Relaxed structures: P63mc BeO(11-20) on P-3m1 Er2O2Se(0001)

3 cells of BeO(11-20) on 5 of Er2O2Se(0001), with [1-101] along [1-100]; the film is strained by +4.2% and −3.3% in the plane and +0.4% along its normal. The learned potential PET-MAD placed the film on the substrate, for up to three pairs of terminations. DFT then relaxed up to 6 Å on each side of the interface, with the rest of the substrate held and the rest of the film rigid, and the same atoms of each slab alone.

The interface (72 Be, 30 Er, 102 O and 15 Se atoms), relaxed in r2SCAN+rVV10:
219
Lattice="0 6.5249 0 -9.418 -3.2625 0 0 0 50.4" pbc="T T F"
O -5.651 -1.088 7.612
O -7.534 2.175 7.612
O -3.767 2.175 7.612
O 0 2.175 7.612
O -1.884 5.437 7.612
Er -7.536 -2.176 8.196
Er -5.652 1.087 8.196
Er -1.885 1.087 8.196
Er -3.768 4.349 8.196
Er -0.001 4.349 8.196
Se -7.535 0.002 10.201
Se -3.767 0.002 10.201
Se 0 0.002 10.201
Se -5.651 3.264 10.201
Se -1.884 3.264 10.201
Er -5.654 -1.089 12.204
Er -7.538 2.174 12.204
Er -3.771 2.174 12.204
Er -0.004 2.174 12.204
Er -1.887 5.436 12.204
O -7.534 -2.175 12.795
O -5.651 1.087 12.795
O -1.884 1.087 12.795
O -3.767 4.35 12.795
O 0 4.35 12.795
O -5.651 -1.087 14.479
O -7.534 2.175 14.479
O -3.767 2.175 14.479
O 0 2.175 14.479
O -1.884 5.438 14.479
Er -7.534 -2.175 15.036
Er -5.651 1.087 15.036
Er -1.884 1.087 15.036
Er -3.767 4.35 15.036
Er 0 4.35 15.036
Se -7.534 0 16.993
Se -3.767 0 16.993
Se 0 0 16.993
Se -5.651 3.263 16.993
Se -1.884 3.263 16.993
Er -5.651 -1.087 18.95
Er -7.534 2.175 18.95
Er -3.767 2.175 18.95
Er 0 2.175 18.95
Er -1.884 5.438 18.95
O -7.534 -2.175 19.507
O -5.651 1.087 19.507
O -1.884 1.087 19.507
O -3.767 4.35 19.507
O 0 4.35 19.507
O -5.651 -1.087 21.191
O -7.534 2.175 21.191
O -3.767 2.175 21.191
O 0 2.175 21.191
O -1.884 5.438 21.191
Er -5.661 1.092 21.75
Er -1.883 1.097 21.742
Er -0.001 4.345 21.749
Er -7.523 -2.173 21.75
Er -3.771 4.345 21.751
Se -9.4 -3.245 23.707
Se -7.578 -0.028 23.701
Se -3.767 0.053 23.703
Se -5.624 3.229 23.699
Se -1.896 3.275 23.712
Er -5.543 -1.074 25.599
Er -1.913 5.515 25.625
Er -7.694 2.206 25.697
Er -3.755 2.243 25.748
Er -0.005 2.204 25.697
O -1.836 1.089 26.06
O -6.036 1.011 26.158
O -7.087 -2.344 26.295
O -0.16 4.259 26.307
O -3.707 4.357 26.328
Be -6.919 -1.802 27.822
Be -5.957 0.858 27.778
O -8.429 -1.167 27.912
O -5.645 -0.72 27.887
O -4.881 2.084 27.945
O -8.73 2.694 27.891
Be -3.069 4.197 27.876
Be -0.425 4.753 27.863
O -1.919 5.357 27.907
O -2.449 2.706 27.978
Be -9.245 -2.433 28.245
Be -3.497 1.671 28.377
O -7.106 1.014 29.112
Be -4.715 -0.795 29.198
Be -2.044 -0.251 29.228
Be -8.335 -0.17 29.183
Be -7.762 2.489 29.189
Be -1.487 2.574 29.236
Be -5.183 3.095 29.193
O -6.662 3.74 29.168
O -0.345 3.793 29.228
O -4.016 4.292 29.231
O -3.487 0.447 29.298
O -0.913 1.007 29.305
Be -6.236 0.882 30.533
Be -9.373 -2.381 30.635
Be -6.764 -1.838 30.553
O -8.215 -1.136 30.565
O -5.592 -0.621 30.571
O -5.073 2.127 30.576
O -8.698 2.647 30.57
O -2.44 2.649 30.602
Be -3.099 4.15 30.583
Be -0.466 4.697 30.583
O -1.928 5.369 30.599
Be -3.622 1.417 30.658
Be -4.681 -0.757 31.924
Be -8.318 -0.204 31.921
Be -2.048 -0.218 31.935
O -7.142 1.014 31.905
O -0.872 1.012 31.947
Be -7.797 2.512 31.922
Be -1.522 2.521 31.938
Be -5.192 3.059 31.925
O -6.646 3.755 31.915
O -0.357 3.75 31.929
O -4.015 4.277 31.93
O -3.508 0.478 31.951
Be -9.373 -2.38 33.275
Be -6.755 -1.838 33.276
O -8.215 -1.144 33.276
O -5.579 -0.619 33.275
Be -6.233 0.882 33.275
Be -3.615 1.424 33.276
O -5.076 2.119 33.276
O -8.719 2.644 33.275
O -2.44 2.644 33.275
Be -3.094 4.145 33.275
Be -0.476 4.687 33.276
O -1.937 5.381 33.276
Be -4.663 -0.749 34.624
Be -8.324 -0.207 34.625
Be -2.046 -0.207 34.625
O -3.506 0.488 34.625
O -7.149 1.012 34.624
O -0.87 1.012 34.624
Be -7.803 2.514 34.624
Be -1.524 2.514 34.624
Be -5.185 3.056 34.625
O -6.646 3.75 34.625
O -0.367 3.75 34.625
O -4.01 4.275 34.624
Be -9.373 -2.38 35.974
Be -6.755 -1.838 35.974
O -8.215 -1.144 35.974
O -5.579 -0.619 35.973
Be -6.233 0.882 35.974
Be -3.615 1.424 35.974
O -5.076 2.119 35.974
O -8.719 2.644 35.973
O -2.44 2.644 35.973
Be -3.094 4.145 35.974
Be -0.476 4.687 35.974
O -1.937 5.381 35.974
Be -4.663 -0.749 37.323
Be -8.324 -0.207 37.323
Be -2.046 -0.207 37.323
O -3.506 0.488 37.323
O -7.149 1.012 37.322
O -0.87 1.012 37.322
Be -7.803 2.514 37.323
Be -1.524 2.514 37.323
Be -5.185 3.056 37.323
O -6.646 3.75 37.323
O -0.367 3.75 37.323
O -4.01 4.275 37.322
Be -9.373 -2.38 38.672
Be -6.755 -1.838 38.672
O -8.215 -1.144 38.672
O -5.579 -0.619 38.672
Be -6.233 0.882 38.672
Be -3.615 1.424 38.672
O -5.076 2.119 38.672
O -8.719 2.644 38.672
O -2.44 2.644 38.672
Be -3.094 4.145 38.672
Be -0.476 4.687 38.672
O -1.937 5.381 38.672
Be -4.662 -0.752 39.998
Be -8.326 -0.201 39.997
Be -2.047 -0.201 39.997
O -3.508 0.49 40.014
O -7.143 1.01 40.013
O -0.864 1.01 40.013
Be -7.802 2.51 39.998
Be -1.523 2.51 39.998
Be -5.187 3.061 39.997
O -6.647 3.752 40.014
O -0.369 3.752 40.014
O -4.003 4.272 40.013
Be -9.365 -2.393 41.401
Be -6.772 -1.836 41.407
O -8.211 -1.14 41.376
O -5.585 -0.622 41.371
Be -6.226 0.87 41.401
Be -3.632 1.426 41.407
O -5.072 2.122 41.376
O -8.724 2.641 41.371
O -2.445 2.641 41.371
Be -3.087 4.132 41.401
Be -0.493 4.689 41.407
O -1.933 5.385 41.376
Be -4.466 -0.78 42.493
Be -8.345 0.005 42.495
Be -2.067 0.005 42.495
Be -7.606 2.483 42.493
Be -1.327 2.483 42.493
Be -5.206 3.267 42.495
O -3.526 0.42 42.674
O -7.199 1.009 42.669
O -0.92 1.009 42.669
O -6.665 3.683 42.674
O -0.387 3.683 42.674
O -4.06 4.271 42.669

The strained slab of P63mc BeO(11-20) alone (72 Be and 72 O atoms), relaxed in r2SCAN+rVV10:
144
Lattice="0 6.5249 0 -9.418 -3.2625 0 0 0 28" pbc="T T F"
O -8.246 -1.21 6.617
O -5.642 -0.619 6.621
O -5.107 2.052 6.617
O -8.782 2.644 6.62
O -2.503 2.644 6.621
O -1.968 5.315 6.617
Be -9.189 -2.408 6.793
Be -6.787 -1.624 6.791
Be -6.05 0.855 6.793
Be -3.648 1.638 6.791
Be -2.91 4.117 6.793
Be -0.508 4.901 6.791
Be -4.671 -0.761 7.885
Be -8.356 -0.207 7.88
Be -2.078 -0.207 7.88
O -3.515 0.494 7.915
O -7.166 1.011 7.92
O -0.887 1.011 7.92
Be -7.811 2.502 7.885
Be -1.532 2.502 7.885
Be -5.217 3.056 7.879
O -6.654 3.756 7.915
O -0.375 3.756 7.915
O -4.027 4.273 7.92
Be -9.388 -2.382 9.295
Be -6.769 -1.834 9.296
O -8.228 -1.141 9.282
O -5.585 -0.617 9.283
Be -6.249 0.881 9.295
Be -3.629 1.428 9.296
O -5.089 2.122 9.282
O -8.725 2.645 9.283
O -2.446 2.645 9.283
Be -3.109 4.143 9.295
Be -0.49 4.691 9.296
O -1.95 5.384 9.282
Be -4.678 -0.749 10.625
Be -8.339 -0.208 10.624
Be -2.061 -0.208 10.624
O -3.517 0.488 10.628
O -7.162 1.013 10.629
O -0.883 1.013 10.629
Be -7.817 2.513 10.625
Be -1.539 2.513 10.625
Be -5.2 3.054 10.624
O -6.656 3.75 10.628
O -0.377 3.75 10.628
O -4.023 4.276 10.629
Be -9.385 -2.38 11.973
Be -6.767 -1.838 11.973
O -8.227 -1.144 11.973
O -5.591 -0.619 11.973
Be -6.245 0.882 11.973
Be -3.628 1.425 11.973
O -5.088 2.119 11.973
O -8.731 2.644 11.973
O -2.452 2.644 11.973
Be -3.106 4.145 11.973
Be -0.488 4.687 11.973
O -1.949 5.381 11.973
Be -4.676 -0.749 13.322
Be -8.336 -0.207 13.323
Be -2.058 -0.207 13.323
O -3.518 0.488 13.322
O -7.161 1.012 13.322
O -0.882 1.012 13.322
Be -7.815 2.514 13.322
Be -1.536 2.514 13.322
Be -5.197 3.056 13.323
O -6.658 3.75 13.322
O -0.379 3.75 13.322
O -4.022 4.275 13.322
Be -9.385 -2.38 14.671
Be -6.767 -1.838 14.672
O -8.227 -1.144 14.671
O -5.591 -0.619 14.671
Be -6.245 0.882 14.671
Be -3.628 1.425 14.672
O -5.088 2.119 14.671
O -8.731 2.644 14.671
O -2.452 2.644 14.671
Be -3.106 4.145 14.671
Be -0.488 4.687 14.672
O -1.949 5.381 14.671
Be -4.676 -0.749 16.02
Be -8.336 -0.207 16.021
Be -2.058 -0.207 16.021
O -3.518 0.488 16.02
O -7.161 1.012 16.02
O -0.882 1.012 16.02
Be -7.815 2.514 16.02
Be -1.536 2.514 16.02
Be -5.197 3.056 16.021
O -6.658 3.75 16.02
O -0.379 3.75 16.02
O -4.022 4.275 16.02
Be -9.385 -2.38 17.369
Be -6.767 -1.838 17.37
O -8.227 -1.144 17.369
O -5.591 -0.619 17.369
Be -6.245 0.882 17.369
Be -3.628 1.425 17.37
O -5.088 2.119 17.369
O -8.731 2.644 17.369
O -2.452 2.644 17.369
Be -3.106 4.145 17.369
Be -0.488 4.687 17.37
O -1.949 5.381 17.369
Be -4.674 -0.752 18.696
Be -8.338 -0.201 18.695
Be -2.059 -0.201 18.695
O -3.52 0.49 18.712
O -7.155 1.01 18.71
O -0.876 1.01 18.71
Be -7.814 2.51 18.696
Be -1.535 2.51 18.696
Be -5.199 3.061 18.695
O -6.659 3.752 18.712
O -0.381 3.752 18.712
O -4.015 4.273 18.71
Be -9.377 -2.393 20.099
Be -6.784 -1.836 20.105
O -8.224 -1.14 20.074
O -5.597 -0.622 20.069
Be -6.238 0.87 20.099
Be -3.644 1.426 20.105
O -5.084 2.122 20.074
O -8.736 2.641 20.069
O -2.458 2.641 20.069
Be -3.099 4.132 20.099
Be -0.505 4.689 20.105
O -1.945 5.385 20.074
Be -4.478 -0.78 21.19
Be -8.357 0.005 21.192
Be -2.079 0.005 21.192
Be -7.618 2.483 21.19
Be -1.339 2.483 21.19
Be -5.218 3.267 21.192
O -3.538 0.42 21.371
O -7.211 1.009 21.367
O -0.932 1.009 21.367
O -6.677 3.683 21.371
O -0.399 3.683 21.371
O -4.072 4.272 21.367
